Relaxed structures from a DFT study of the reaction SiH2* → SiH* + H* (decomposition of an adsorbed fragment; the group's H moves to a surface Si atom that is bonded to its site) bridging neighbouring atoms of two dimers in one row (Si and Si) on otherwise clean Si(001)-2×1, with one C atom in the nearest like top site that isn't bonded to the site

They can include metastable forms and reference structures, such as a clean host or a free molecule. Learned potentials proposed many of the starting structures, and made any amorphous part.

A slab (CH34Si112), relaxed in r2SCAN+rVV10 with the first 64 atoms held:
147
Lattice="15.3748 0 0 0 15.3748 0 0 0 25" pbc="T T F"
H 1.922 0.789 6
H 5.766 0.789 6
H 9.609 0.789 6
H 13.453 0.789 6
H 1.922 3.055 6
H 5.766 3.055 6
H 9.609 3.055 6
H 13.453 3.055 6
H 1.922 4.633 6
H 5.766 4.633 6
H 9.609 4.633 6
H 13.453 4.633 6
H 1.922 6.899 6
H 5.766 6.899 6
H 9.609 6.899 6
H 13.453 6.899 6
H 1.922 8.476 6
H 5.766 8.476 6
H 9.609 8.476 6
H 13.453 8.476 6
H 1.922 10.742 6
H 5.766 10.742 6
H 9.609 10.742 6
H 13.453 10.742 6
H 1.922 12.32 6
H 5.766 12.32 6
H 9.609 12.32 6
H 13.453 12.32 6
H 1.922 14.586 6
H 5.766 14.586 6
H 9.609 14.586 6
H 13.453 14.586 6
Si 1.922 1.922 6.968
Si 5.766 1.922 6.968
Si 9.609 1.922 6.968
Si 13.453 1.922 6.968
Si 1.922 5.766 6.968
Si 5.766 5.766 6.968
Si 9.609 5.766 6.968
Si 13.453 5.766 6.968
Si 1.922 9.609 6.968
Si 5.766 9.609 6.968
Si 9.609 9.609 6.968
Si 13.453 9.609 6.968
Si 1.922 13.453 6.968
Si 5.766 13.453 6.968
Si 9.609 13.453 6.968
Si 13.453 13.453 6.968
Si 0 1.922 8.327
Si 3.844 1.922 8.327
Si 7.687 1.922 8.327
Si 11.531 1.922 8.327
Si 0 5.766 8.327
Si 3.844 5.766 8.327
Si 7.687 5.766 8.327
Si 11.531 5.766 8.327
Si 0 9.609 8.327
Si 3.844 9.609 8.327
Si 7.687 9.609 8.327
Si 11.531 9.609 8.327
Si 0 13.453 8.327
Si 3.844 13.453 8.327
Si 7.687 13.453 8.327
Si 11.531 13.453 8.327
Si 3.918 0.003 9.702
Si 15.339 0.002 9.701
Si 3.857 3.846 9.682
Si 15.314 3.843 9.677
Si 7.627 3.851 9.68
Si 11.539 3.85 9.68
Si 3.904 7.675 9.677
Si 7.652 7.688 9.666
Si 11.611 7.679 9.661
Si 15.359 7.685 9.688
Si 3.866 11.538 9.68
Si 7.652 11.526 9.691
Si 11.571 11.541 9.677
Si 15.327 11.535 9.676
Si 7.663 15.37 9.694
Si 11.56 15.364 9.71
Si 1.947 0.002 10.942
Si 1.889 3.841 10.94
Si 9.58 3.857 10.946
Si 1.955 7.685 10.942
Si 9.641 7.699 10.867
Si 1.901 11.535 10.94
Si 9.625 11.554 10.948
Si 9.599 15.294 10.993
Si 13.423 3.839 11.125
Si 5.734 3.853 11.135
Si 5.785 7.653 11.134
Si 13.476 7.692 11.144
Si 5.746 11.552 11.125
Si 13.451 11.552 11.129
Si 5.814 0.01 11.188
Si 13.449 15.372 11.175
Si 9.58 1.889 12.225
Si 9.541 5.834 12.225
Si 9.706 9.583 12.173
Si 1.916 1.923 12.272
Si 1.918 5.762 12.267
Si 1.942 9.611 12.265
Si 1.913 13.455 12.271
Si 9.582 13.4 12.381
Si 13.468 5.754 12.534
Si 5.74 9.604 12.468
Si 13.49 9.628 12.525
Si 13.432 1.949 12.568
Si 5.788 1.972 12.583
Si 5.785 5.738 12.589
Si 5.781 13.442 12.589
Si 13.415 13.444 12.588
Si 7.839 9.562 13.506
Si 11.402 5.82 13.736
Si 3.738 1.828 13.807
Si 11.362 1.876 13.786
Si 0.097 2.033 13.811
Si 7.851 2.223 13.797
Si 0.108 5.653 13.814
Si 3.733 5.865 13.803
Si 3.761 9.508 13.798
Si 0.127 9.728 13.795
Si 11.494 9.825 13.788
Si 0.094 13.34 13.806
Si 3.733 13.565 13.799
Si 7.84 5.59 13.854
Si 7.763 13.33 13.942
Si 11.385 13.372 13.862
C 8.497 3.9 14.37
Si 10.293 3.873 14.417
Si 2.839 3.845 14.549
Si 0.991 7.692 14.529
Si 10.591 7.839 14.491
Si 2.865 11.534 14.536
Si 0.979 15.372 14.537
Si 8.579 0.088 14.619
Si 8.29 7.757 14.988
Si 8.525 11.26 15.018
Si 10.8 15.352 15.02
Si 3.216 7.69 15.248
Si 3.208 0.005 15.256
Si 0.616 3.841 15.28
Si 0.642 11.531 15.266
Si 10.932 11.524 15.298
H 6.202 9.55 16.444
Si 7.694 9.561 16.509
H 8.092 9.481 17.944

A slab (CH34Si112), relaxed in r2SCAN+rVV10 with the first 64 atoms held:
147
Lattice="15.3748 0 0 0 15.3748 0 0 0 25" pbc="T T F"
H 1.922 0.789 6
H 5.766 0.789 6
H 9.609 0.789 6
H 13.453 0.789 6
H 1.922 3.055 6
H 5.766 3.055 6
H 9.609 3.055 6
H 13.453 3.055 6
H 1.922 4.633 6
H 5.766 4.633 6
H 9.609 4.633 6
H 13.453 4.633 6
H 1.922 6.899 6
H 5.766 6.899 6
H 9.609 6.899 6
H 13.453 6.899 6
H 1.922 8.476 6
H 5.766 8.476 6
H 9.609 8.476 6
H 13.453 8.476 6
H 1.922 10.742 6
H 5.766 10.742 6
H 9.609 10.742 6
H 13.453 10.742 6
H 1.922 12.32 6
H 5.766 12.32 6
H 9.609 12.32 6
H 13.453 12.32 6
H 1.922 14.586 6
H 5.766 14.586 6
H 9.609 14.586 6
H 13.453 14.586 6
Si 1.922 1.922 6.968
Si 5.766 1.922 6.968
Si 9.609 1.922 6.968
Si 13.453 1.922 6.968
Si 1.922 5.766 6.968
Si 5.766 5.766 6.968
Si 9.609 5.766 6.968
Si 13.453 5.766 6.968
Si 1.922 9.609 6.968
Si 5.766 9.609 6.968
Si 9.609 9.609 6.968
Si 13.453 9.609 6.968
Si 1.922 13.453 6.968
Si 5.766 13.453 6.968
Si 9.609 13.453 6.968
Si 13.453 13.453 6.968
Si 0 1.922 8.327
Si 3.844 1.922 8.327
Si 7.687 1.922 8.327
Si 11.531 1.922 8.327
Si 0 5.766 8.327
Si 3.844 5.766 8.327
Si 7.687 5.766 8.327
Si 11.531 5.766 8.327
Si 0 9.609 8.327
Si 3.844 9.609 8.327
Si 7.687 9.609 8.327
Si 11.531 9.609 8.327
Si 0 13.453 8.327
Si 3.844 13.453 8.327
Si 7.687 13.453 8.327
Si 11.531 13.453 8.327
Si 3.916 0.003 9.701
Si 15.338 0.002 9.701
Si 3.86 3.846 9.681
Si 7.631 3.85 9.683
Si 15.318 3.844 9.674
Si 11.542 3.851 9.679
Si 3.903 7.675 9.676
Si 7.651 7.688 9.665
Si 11.61 7.679 9.661
Si 15.357 7.685 9.689
Si 3.868 11.538 9.68
Si 7.655 11.527 9.694
Si 11.573 11.541 9.676
Si 15.33 11.534 9.675
Si 7.659 15.37 9.693
Si 11.553 15.364 9.711
Si 1.946 0.002 10.943
Si 1.892 3.841 10.938
Si 9.587 3.856 10.949
Si 1.954 7.684 10.942
Si 9.64 7.701 10.868
Si 1.903 11.534 10.941
Si 9.631 11.558 10.952
Si 9.591 15.297 10.994
Si 5.735 3.849 11.136
Si 13.428 3.844 11.119
Si 5.783 7.652 11.134
Si 13.473 7.692 11.146
Si 13.453 11.548 11.126
Si 5.747 11.553 11.127
Si 5.809 0.009 11.187
Si 13.445 15.371 11.171
Si 9.573 1.891 12.227
Si 9.538 5.834 12.224
Si 9.703 9.586 12.174
Si 1.918 1.925 12.271
Si 1.916 5.761 12.266
Si 1.941 9.609 12.266
Si 1.912 13.455 12.27
Si 9.568 13.405 12.384
Si 13.467 5.753 12.535
Si 5.738 9.603 12.467
Si 13.486 9.628 12.528
Si 5.789 1.968 12.583
Si 13.446 1.952 12.555
Si 5.781 5.736 12.586
Si 5.78 13.443 12.593
Si 13.422 13.44 12.58
Si 7.835 9.568 13.506
Si 11.398 5.817 13.738
Si 3.738 1.827 13.807
Si 11.38 1.918 13.766
Si 0.101 2.037 13.81
Si 7.854 2.195 13.797
Si 0.107 5.649 13.814
Si 3.731 5.864 13.802
Si 3.759 9.506 13.799
Si 0.124 9.725 13.795
Si 11.486 9.819 13.791
Si 0.095 13.339 13.805
Si 3.731 13.566 13.799
Si 7.833 5.584 13.85
Si 11.394 13.326 13.852
Si 7.762 13.359 13.942
C 8.482 3.888 14.365
Si 10.275 3.88 14.421
Si 2.836 3.844 14.548
Si 0.989 7.689 14.529
Si 10.585 7.834 14.494
Si 2.866 11.533 14.536
Si 0.977 15.373 14.534
Si 8.407 0.099 14.845
Si 10.678 15.341 14.804
Si 8.283 7.757 14.987
Si 8.501 11.274 15.014
Si 3.202 0.006 15.256
Si 0.612 3.841 15.288
Si 3.215 7.688 15.25
Si 0.643 11.529 15.261
Si 10.913 11.509 15.313
H 6.196 9.544 16.449
Si 7.69 9.563 16.505
H 8.095 9.483 17.938

A slab (CH34Si112), relaxed in r2SCAN+rVV10 with the first 64 atoms held:
147
Lattice="15.3748 0 0 0 15.3748 0 0 0 25" pbc="T T F"
H 1.922 0.789 6
H 5.766 0.789 6
H 9.609 0.789 6
H 13.453 0.789 6
H 1.922 3.055 6
H 5.766 3.055 6
H 9.609 3.055 6
H 13.453 3.055 6
H 1.922 4.633 6
H 5.766 4.633 6
H 9.609 4.633 6
H 13.453 4.633 6
H 1.922 6.899 6
H 5.766 6.899 6
H 9.609 6.899 6
H 13.453 6.899 6
H 1.922 8.476 6
H 5.766 8.476 6
H 9.609 8.476 6
H 13.453 8.476 6
H 1.922 10.742 6
H 5.766 10.742 6
H 9.609 10.742 6
H 13.453 10.742 6
H 1.922 12.32 6
H 5.766 12.32 6
H 9.609 12.32 6
H 13.453 12.32 6
H 1.922 14.586 6
H 5.766 14.586 6
H 9.609 14.586 6
H 13.453 14.586 6
Si 1.922 1.922 6.968
Si 5.766 1.922 6.968
Si 9.609 1.922 6.968
Si 13.453 1.922 6.968
Si 1.922 5.766 6.968
Si 5.766 5.766 6.968
Si 9.609 5.766 6.968
Si 13.453 5.766 6.968
Si 1.922 9.609 6.968
Si 5.766 9.609 6.968
Si 9.609 9.609 6.968
Si 13.453 9.609 6.968
Si 1.922 13.453 6.968
Si 5.766 13.453 6.968
Si 9.609 13.453 6.968
Si 13.453 13.453 6.968
Si 0 1.922 8.327
Si 3.844 1.922 8.327
Si 7.687 1.922 8.327
Si 11.531 1.922 8.327
Si 0 5.766 8.327
Si 3.844 5.766 8.327
Si 7.687 5.766 8.327
Si 11.531 5.766 8.327
Si 0 9.609 8.327
Si 3.844 9.609 8.327
Si 7.687 9.609 8.327
Si 11.531 9.609 8.327
Si 0 13.453 8.327
Si 3.844 13.453 8.327
Si 7.687 13.453 8.327
Si 11.531 13.453 8.327
Si 3.913 0.002 9.699
Si 15.338 0.001 9.7
Si 3.863 3.845 9.682
Si 7.631 3.849 9.685
Si 15.32 3.845 9.673
Si 11.546 3.852 9.676
Si 3.902 7.675 9.676
Si 7.65 7.688 9.666
Si 11.608 7.679 9.663
Si 15.356 7.685 9.69
Si 3.874 11.539 9.682
Si 7.661 11.529 9.7
Si 11.578 11.54 9.674
Si 15.333 11.534 9.675
Si 7.648 15.369 9.688
Si 11.547 15.364 9.711
Si 1.944 0.002 10.944
Si 1.893 3.841 10.937
Si 9.593 3.861 10.944
Si 1.953 7.685 10.943
Si 9.638 7.703 10.871
Si 1.906 11.534 10.94
Si 9.643 11.561 10.956
Si 9.578 15.296 10.986
Si 5.736 3.842 11.141
Si 13.43 3.845 11.116
Si 5.781 7.651 11.133
Si 13.471 7.691 11.148
Si 13.455 11.547 11.126
Si 5.752 11.558 11.135
Si 5.8 0.008 11.185
Si 13.442 15.369 11.166
Si 9.552 1.896 12.213
Si 9.536 5.834 12.227
Si 9.697 9.588 12.175
Si 1.917 1.925 12.272
Si 1.915 5.76 12.265
Si 1.939 9.61 12.266
Si 1.912 13.454 12.271
Si 9.548 13.411 12.388
Si 13.449 1.949 12.545
Si 13.464 5.75 12.537
Si 5.734 9.602 12.466
Si 13.485 9.627 12.53
Si 5.795 1.958 12.588
Si 5.777 5.734 12.584
Si 13.424 13.442 12.578
Si 5.786 13.451 12.602
Si 7.828 9.577 13.507
Si 11.379 1.929 13.741
Si 11.396 5.808 13.746
Si 3.739 1.824 13.806
Si 0.098 2.037 13.809
Si 7.859 2.134 13.813
Si 0.106 5.649 13.813
Si 7.826 5.568 13.848
Si 3.729 5.862 13.802
Si 3.757 9.507 13.799
Si 0.124 9.726 13.796
Si 11.481 9.806 13.791
Si 0.095 13.338 13.806
Si 3.731 13.568 13.801
Si 11.402 13.311 13.86
Si 7.767 13.432 13.959
C 8.464 3.862 14.351
Si 10.254 3.871 14.394
Si 2.837 3.84 14.547
Si 0.987 7.689 14.529
Si 10.574 7.828 14.495
Si 2.865 11.535 14.537
Si 0.974 15.373 14.534
Si 10.47 15.32 14.554
Si 8.272 7.757 14.985
Si 8.457 11.303 15.006
Si 8.277 0.116 15.114
Si 3.212 7.687 15.247
Si 3.197 0.006 15.256
Si 0.612 3.841 15.285
Si 0.64 11.529 15.266
Si 10.872 11.498 15.299
H 6.188 9.539 16.451
Si 7.682 9.572 16.498
H 8.094 9.493 17.93

A slab (CH36Si112), relaxed in r2SCAN+rVV10 with the first 64 atoms held:
149
Lattice="15.3748 0 0 0 15.3748 0 0 0 25" pbc="T T F"
H 1.922 0.789 6
H 5.766 0.789 6
H 9.609 0.789 6
H 13.453 0.789 6
H 1.922 3.055 6
H 5.766 3.055 6
H 9.609 3.055 6
H 13.453 3.055 6
H 1.922 4.633 6
H 5.766 4.633 6
H 9.609 4.633 6
H 13.453 4.633 6
H 1.922 6.899 6
H 5.766 6.899 6
H 9.609 6.899 6
H 13.453 6.899 6
H 1.922 8.476 6
H 5.766 8.476 6
H 9.609 8.476 6
H 13.453 8.476 6
H 1.922 10.742 6
H 5.766 10.742 6
H 9.609 10.742 6
H 13.453 10.742 6
H 1.922 12.32 6
H 5.766 12.32 6
H 9.609 12.32 6
H 13.453 12.32 6
H 1.922 14.586 6
H 5.766 14.586 6
H 9.609 14.586 6
H 13.453 14.586 6
Si 1.922 1.922 6.968
Si 5.766 1.922 6.968
Si 9.609 1.922 6.968
Si 13.453 1.922 6.968
Si 1.922 5.766 6.968
Si 5.766 5.766 6.968
Si 9.609 5.766 6.968
Si 13.453 5.766 6.968
Si 1.922 9.609 6.968
Si 5.766 9.609 6.968
Si 9.609 9.609 6.968
Si 13.453 9.609 6.968
Si 1.922 13.453 6.968
Si 5.766 13.453 6.968
Si 9.609 13.453 6.968
Si 13.453 13.453 6.968
Si 0 1.922 8.327
Si 3.844 1.922 8.327
Si 7.687 1.922 8.327
Si 11.531 1.922 8.327
Si 0 5.766 8.327
Si 3.844 5.766 8.327
Si 7.687 5.766 8.327
Si 11.531 5.766 8.327
Si 0 9.609 8.327
Si 3.844 9.609 8.327
Si 7.687 9.609 8.327
Si 11.531 9.609 8.327
Si 0 13.453 8.327
Si 3.844 13.453 8.327
Si 7.687 13.453 8.327
Si 11.531 13.453 8.327
Si 3.912 0.003 9.698
Si 15.341 0.001 9.698
Si 3.865 3.845 9.687
Si 7.637 3.848 9.688
Si 15.315 3.846 9.679
Si 11.545 3.852 9.679
Si 3.905 7.674 9.677
Si 7.656 7.686 9.669
Si 11.611 7.678 9.663
Si 15.359 7.682 9.692
Si 3.87 11.538 9.682
Si 7.644 11.536 9.685
Si 11.573 11.542 9.669
Si 15.327 11.533 9.677
Si 7.649 15.368 9.69
Si 11.55 15.364 9.709
Si 1.945 0.003 10.944
Si 1.892 3.842 10.939
Si 1.957 7.683 10.944
Si 9.644 7.697 10.874
Si 1.902 11.53 10.94
Si 9.619 11.564 10.922
Si 9.595 3.881 10.952
Si 9.582 15.31 10.987
Si 5.743 3.848 11.147
Si 13.424 3.852 11.129
Si 5.786 7.647 11.134
Si 13.476 7.678 11.15
Si 13.445 11.533 11.127
Si 5.749 11.552 11.134
Si 5.799 0.015 11.185
Si 13.445 15.373 11.161
Si 9.699 9.612 12.131
Si 9.556 1.911 12.211
Si 1.918 1.925 12.273
Si 1.918 5.76 12.271
Si 9.564 5.838 12.252
Si 1.942 9.608 12.268
Si 1.912 13.452 12.266
Si 9.534 13.403 12.361
Si 13.447 1.946 12.549
Si 5.749 9.595 12.467
Si 13.481 9.613 12.532
Si 5.799 1.963 12.594
Si 5.797 5.737 12.597
Si 13.438 5.749 12.569
Si 13.44 13.439 12.563
Si 5.773 13.453 12.59
Si 7.857 9.546 13.495
Si 11.375 1.927 13.747
Si 11.428 9.606 13.716
Si 3.74 1.826 13.806
Si 0.099 2.038 13.811
Si 7.87 2.15 13.818
Si 0.102 5.65 13.814
Si 11.367 5.839 13.791
Si 3.739 5.862 13.803
Si 3.766 9.501 13.799
Si 0.124 9.715 13.795
Si 0.101 13.335 13.807
Si 11.404 13.369 13.828
Si 3.726 13.565 13.8
Si 7.852 5.587 13.87
Si 7.756 13.448 13.945
C 8.488 3.868 14.364
Si 10.279 3.877 14.425
Si 0.975 -0.001 14.533
Si 2.84 3.844 14.548
Si 0.998 7.682 14.532
Si 2.869 11.526 14.536
Si 10.433 15.345 14.573
Si 8.353 7.774 14.997
Si 10.747 7.759 14.988
Si 8.348 11.3 15.008
Si 10.744 11.438 15.004
Si 8.243 0.122 15.131
Si 3.198 0.006 15.255
Si 0.616 3.842 15.285
Si 3.225 7.685 15.254
Si 0.642 11.521 15.263
H 11.325 7.772 16.364
H 6.139 9.543 16.437
H 11.309 11.403 16.384
Si 7.632 9.537 16.5
H 8.026 9.532 17.939

A slab (CH34Si112), relaxed in r2SCAN+rVV10 with the first 64 atoms held:
147
Lattice="15.3748 0 0 0 15.3748 0 0 0 25" pbc="T T F"
H 1.922 0.789 6
H 5.766 0.789 6
H 9.609 0.789 6
H 13.453 0.789 6
H 1.922 3.055 6
H 5.766 3.055 6
H 9.609 3.055 6
H 13.453 3.055 6
H 1.922 4.633 6
H 5.766 4.633 6
H 9.609 4.633 6
H 13.453 4.633 6
H 1.922 6.899 6
H 5.766 6.899 6
H 9.609 6.899 6
H 13.453 6.899 6
H 1.922 8.476 6
H 5.766 8.476 6
H 9.609 8.476 6
H 13.453 8.476 6
H 1.922 10.742 6
H 5.766 10.742 6
H 9.609 10.742 6
H 13.453 10.742 6
H 1.922 12.32 6
H 5.766 12.32 6
H 9.609 12.32 6
H 13.453 12.32 6
H 1.922 14.586 6
H 5.766 14.586 6
H 9.609 14.586 6
H 13.453 14.586 6
Si 1.922 1.922 6.968
Si 5.766 1.922 6.968
Si 9.609 1.922 6.968
Si 13.453 1.922 6.968
Si 1.922 5.766 6.968
Si 5.766 5.766 6.968
Si 9.609 5.766 6.968
Si 13.453 5.766 6.968
Si 1.922 9.609 6.968
Si 5.766 9.609 6.968
Si 9.609 9.609 6.968
Si 13.453 9.609 6.968
Si 1.922 13.453 6.968
Si 5.766 13.453 6.968
Si 9.609 13.453 6.968
Si 13.453 13.453 6.968
Si 0 1.922 8.327
Si 3.844 1.922 8.327
Si 7.687 1.922 8.327
Si 11.531 1.922 8.327
Si 0 5.766 8.327
Si 3.844 5.766 8.327
Si 7.687 5.766 8.327
Si 11.531 5.766 8.327
Si 0 9.609 8.327
Si 3.844 9.609 8.327
Si 7.687 9.609 8.327
Si 11.531 9.609 8.327
Si 0 13.453 8.327
Si 3.844 13.453 8.327
Si 7.687 13.453 8.327
Si 11.531 13.453 8.327
Si 3.912 0.003 9.698
Si 15.342 0.001 9.697
Si 3.864 3.845 9.686
Si 7.633 3.848 9.686
Si 15.315 3.845 9.678
Si 11.542 3.852 9.679
Si 3.906 7.674 9.676
Si 7.66 7.686 9.672
Si 11.61 7.678 9.665
Si 15.36 7.682 9.691
Si 3.872 11.539 9.681
Si 7.649 11.535 9.689
Si 11.571 11.542 9.671
Si 15.329 11.533 9.676
Si 7.647 15.368 9.687
Si 11.549 15.363 9.709
Si 1.945 0.003 10.944
Si 1.892 3.842 10.939
Si 9.59 3.878 10.95
Si 1.957 7.683 10.943
Si 9.647 7.696 10.884
Si 1.905 11.531 10.938
Si 9.624 11.566 10.936
Si 9.578 15.31 10.984
Si 5.74 3.847 11.145
Si 13.424 3.85 11.126
Si 5.786 7.645 11.133
Si 13.477 7.677 11.148
Si 13.447 11.535 11.125
Si 5.75 11.554 11.134
Si 5.799 0.015 11.183
Si 13.447 0 11.158
Si 9.697 9.611 12.147
Si 9.552 1.909 12.206
Si 1.917 1.925 12.273
Si 1.918 5.76 12.27
Si 9.56 5.833 12.257
Si 1.943 9.609 12.266
Si 1.913 13.452 12.265
Si 9.533 13.409 12.372
Si 13.447 1.945 12.548
Si 5.743 9.595 12.463
Si 13.494 9.614 12.525
Si 5.799 1.962 12.592
Si 5.794 5.735 12.595
Si 13.444 5.748 12.564
Si 13.451 13.442 12.558
Si 5.776 13.455 12.591
Si 7.844 9.548 13.497
Si 11.372 1.927 13.739
Si 11.456 9.613 13.726
Si 3.741 1.827 13.806
Si 0.098 2.036 13.81
Si 7.869 2.148 13.816
Si 0.103 5.649 13.814
Si 11.377 5.826 13.786
Si 3.738 5.862 13.804
Si 3.765 9.5 13.798
Si 0.129 9.717 13.796
Si 0.107 13.334 13.809
Si 11.422 13.387 13.828
Si 3.728 13.566 13.799
Si 7.847 5.578 13.87
Si 7.753 13.456 13.951
C 8.484 3.864 14.362
Si 10.278 3.873 14.426
Si 0.975 0 14.536
Si 0.996 7.681 14.532
Si 2.868 11.528 14.533
Si 2.84 3.843 14.55
Si 10.431 15.349 14.571
Si 10.725 7.75 14.918
Si 10.723 11.457 14.94
Si 8.343 7.768 14.996
Si 8.337 11.306 15.006
Si 8.239 0.127 15.146
Si 3.198 0.006 15.252
Si 0.615 3.841 15.283
Si 3.221 7.685 15.251
Si 0.644 11.521 15.268
H 6.152 9.539 16.45
Si 7.646 9.536 16.504
H 8.052 9.53 17.939

A slab (CH34Si112), relaxed in r2SCAN+rVV10 with the first 64 atoms held:
147
Lattice="15.3748 0 0 0 15.3748 0 0 0 25" pbc="T T F"
H 1.922 0.789 6
H 5.766 0.789 6
H 9.609 0.789 6
H 13.453 0.789 6
H 1.922 3.055 6
H 5.766 3.055 6
H 9.609 3.055 6
H 13.453 3.055 6
H 1.922 4.633 6
H 5.766 4.633 6
H 9.609 4.633 6
H 13.453 4.633 6
H 1.922 6.899 6
H 5.766 6.899 6
H 9.609 6.899 6
H 13.453 6.899 6
H 1.922 8.476 6
H 5.766 8.476 6
H 9.609 8.476 6
H 13.453 8.476 6
H 1.922 10.742 6
H 5.766 10.742 6
H 9.609 10.742 6
H 13.453 10.742 6
H 1.922 12.32 6
H 5.766 12.32 6
H 9.609 12.32 6
H 13.453 12.32 6
H 1.922 14.586 6
H 5.766 14.586 6
H 9.609 14.586 6
H 13.453 14.586 6
Si 1.922 1.922 6.968
Si 5.766 1.922 6.968
Si 9.609 1.922 6.968
Si 13.453 1.922 6.968
Si 1.922 5.766 6.968
Si 5.766 5.766 6.968
Si 9.609 5.766 6.968
Si 13.453 5.766 6.968
Si 1.922 9.609 6.968
Si 5.766 9.609 6.968
Si 9.609 9.609 6.968
Si 13.453 9.609 6.968
Si 1.922 13.453 6.968
Si 5.766 13.453 6.968
Si 9.609 13.453 6.968
Si 13.453 13.453 6.968
Si 0 1.922 8.327
Si 3.844 1.922 8.327
Si 7.687 1.922 8.327
Si 11.531 1.922 8.327
Si 0 5.766 8.327
Si 3.844 5.766 8.327
Si 7.687 5.766 8.327
Si 11.531 5.766 8.327
Si 0 9.609 8.327
Si 3.844 9.609 8.327
Si 7.687 9.609 8.327
Si 11.531 9.609 8.327
Si 0 13.453 8.327
Si 3.844 13.453 8.327
Si 7.687 13.453 8.327
Si 11.531 13.453 8.327
Si 3.914 0.003 9.696
Si 15.345 0.001 9.696
Si 3.865 3.844 9.684
Si 7.638 3.848 9.684
Si 15.321 3.845 9.675
Si 11.554 3.851 9.673
Si 3.896 7.673 9.673
Si 7.657 7.689 9.672
Si 11.594 7.687 9.678
Si 15.347 7.684 9.692
Si 3.868 11.538 9.683
Si 7.653 11.533 9.693
Si 11.568 11.534 9.681
Si 15.324 11.532 9.677
Si 7.65 15.37 9.682
Si 11.563 15.366 9.7
Si 1.949 0.002 10.943
Si 1.895 3.841 10.94
Si 9.602 3.878 10.936
Si 1.948 7.683 10.939
Si 9.625 7.738 10.913
Si 1.9 11.532 10.94
Si 9.618 11.561 10.958
Si 9.591 15.319 10.959
Si 5.743 3.834 11.139
Si 13.433 3.848 11.12
Si 5.78 7.64 11.122
Si 13.448 11.531 11.134
Si 5.751 11.551 11.13
Si 5.803 0.009 11.178
Si 13.466 7.688 11.158
Si 13.454 15.369 11.159
Si 9.566 1.908 12.192
Si 9.586 5.837 12.228
Si 9.738 9.638 12.236
Si 1.925 1.924 12.272
Si 1.921 5.762 12.267
Si 1.932 9.607 12.264
Si 1.919 13.453 12.27
Si 9.58 13.437 12.351
Si 13.457 1.944 12.539
Si 5.712 9.587 12.454
Si 5.808 1.951 12.59
Si 5.784 5.726 12.579
Si 13.448 5.744 12.554
Si 13.463 9.618 12.554
Si 5.783 13.449 12.587
Si 13.438 13.441 12.564
Si 7.796 9.505 13.527
Si 11.387 1.91 13.726
Si 3.749 1.82 13.805
Si 0.104 2.032 13.806
Si 7.883 2.113 13.804
Si 7.853 5.517 13.805
Si 0.105 5.649 13.809
Si 11.385 5.826 13.771
Si 3.738 5.858 13.801
Si 3.748 9.495 13.799
Si 0.118 9.716 13.796
Si 11.45 9.709 13.816
Si 0.102 13.335 13.803
Si 11.427 13.294 13.847
Si 3.737 13.564 13.801
Si 7.787 13.502 13.901
C 8.5 3.833 14.34
Si 10.294 3.858 14.404
Si 2.846 3.836 14.545
Si 0.993 7.683 14.531
Si 2.868 11.53 14.531
Si 10.481 15.301 14.535
Si 0.978 15.369 14.534
Si 8.436 7.641 14.919
Si 8.621 11.429 14.907
Si 10.819 7.758 14.97
Si 8.291 0.122 15.154
Si 3.203 0.003 15.253
Si 0.622 3.839 15.275
Si 3.221 7.679 15.254
Si 0.646 11.522 15.26
Si 10.978 11.484 15.313
H 6.122 9.624 15.946
Si 7.625 9.596 16
H 11.3 7.703 16.381
